Relaxed crystal structures

K2Cu2GeS4 (P2/c), relaxed in r2SCAN:
{"group": "P2/c", "cell": {"a": 7.077, "b": 5.338, "c": 11.117, "beta": 112.81}, "sites": [["K", "2a", 0, 0, 0], ["K", "2e", 0, 0.4741, 0.25], ["Cu", "4g", 0.5014, 0.2476, 0.0281], ["Ge", "2f", 0.5, 0.7471, 0.25], ["S", "4g", 0.2955, 0.0315, 0.8213], ["S", "4g", 0.297, 0.475, 0.5777]]}

KCuSc2S4 (R3m), relaxed in r2SCAN:
{"group": "R3m", "cell": {"a": 3.776, "c": 39.803}, "sites": [["K", "3a", 0, 0, 0], ["Sc", "3a", 0, 0, 0.4264], ["Sc", "3a", 0, 0, 0.5758], ["Cu", "3a", 0, 0, 0.8188], ["S", "3a", 0, 0, 0.7248], ["S", "3a", 0, 0, 0.1306], ["S", "3a", 0, 0, 0.875], ["S", "3a", 0, 0, 0.2789]]}

KCu3S2 (C2/m), relaxed in r2SCAN:
{"group": "C2/m", "cell": {"a": 6.82, "b": 3.994, "c": 8.746, "beta": 107.94}, "sites": [["K", "2c", 0, 0, 0.5], ["Cu", "2a", 0, 0, 0], ["Cu", "4i", 0.5479, 0, 0.1889], ["S", "4i", 0.2327, 0, 0.2329]]}

KBi2CuS4 (R3m), relaxed in r2SCAN:
{"group": "R3m", "cell": {"a": 4.056, "c": 41.242}, "sites": [["K", "3a", 0, 0, 0], ["Bi", "3a", 0, 0, 0.4261], ["Bi", "3a", 0, 0, 0.5773], ["Cu", "3a", 0, 0, 0.8197], ["S", "3a", 0, 0, 0.7219], ["S", "3a", 0, 0, 0.1351], ["S", "3a", 0, 0, 0.8738], ["S", "3a", 0, 0, 0.2841]]}

KBi2CuS4 (P21/m), relaxed in r2SCAN:
{"group": "P2_1/m", "cell": {"a": 7.259, "b": 4.059, "c": 13.92, "beta": 98.64}, "sites": [["K", "2e", 0.2496, 0.25, 0.5049], ["Bi", "2e", 0.8141, 0.25, 0.2292], ["Bi", "2e", 0.3156, 0.75, 0.2356], ["Cu", "2e", 0.9239, 0.75, 0.0481], ["S", "2e", 0.101, 0.25, 0.1154], ["S", "2e", 0.6542, 0.75, 0.1164], ["S", "2e", 0.515, 0.25, 0.3441], ["S", "2e", 0.0527, 0.75, 0.3482]]}

KCuSc2S4 (P21/m), relaxed in r2SCAN:
{"group": "P2_1/m", "cell": {"a": 6.529, "b": 3.784, "c": 13.556, "beta": 99.14}, "sites": [["K", "2e", 0.2466, 0.25, 0.4999], ["Sc", "2e", 0.8204, 0.25, 0.2258], ["Sc", "2e", 0.3338, 0.75, 0.228], ["Cu", "2e", 0.9193, 0.75, 0.0549], ["S", "2e", 0.1227, 0.25, 0.1179], ["S", "2e", 0.6234, 0.75, 0.1224], ["S", "2e", 0.5258, 0.25, 0.3341], ["S", "2e", 0.0317, 0.75, 0.3317]]}

K4Y3Cu3S8 (C2/m), relaxed in r2SCAN:
{"group": "C2/m", "cell": {"a": 6.949, "b": 4.03, "c": 30.352, "beta": 95.08}, "sites": [["K", "4i", 0.8627, 0, 0.1358], ["K", "4i", 0.6207, 0, 0.3786], ["Y", "4i", 0.2414, 0, 0.2572], ["Y", "2c", 0, 0, 0.5], ["Cu", "2a", 0, 0, 0], ["Cu", "4i", 0.4977, 0, 0.0507], ["S", "4i", 0.172, 0, 0.0629], ["S", "4i", 0.556, 0, 0.2078], ["S", "4i", 0.9268, 0, 0.3065], ["S", "4i", 0.3146, 0, 0.4506]]}

K3Lu2Cu3S6 (C2/m), relaxed in r2SCAN:
{"group": "C2/m", "cell": {"a": 6.838, "b": 3.967, "c": 22.942, "beta": 91.19}, "sites": [["K", "4i", 0.8136, 0, 0.182], ["K", "2d", 0, 0.5, 0.5], ["Lu", "4i", 0.1566, 0, 0.341], ["Cu", "2a", 0, 0, 0], ["Cu", "4i", 0.4741, 0, 0.0692], ["S", "4i", 0.144, 0, 0.0849], ["S", "4i", 0.4858, 0, 0.2776], ["S", "4i", 0.8274, 0, 0.4043]]}

KCu3S2 (P-3m1), relaxed in r2SCAN:
{"group": "P-3m1", "cell": {"a": 5.174, "c": 6.029}, "sites": [["K", "1a", 0, 0, 0], ["Cu", "3f", 0.5, 0, 0.5], ["S", "2d", "1/3", "2/3", 0.2398]]}
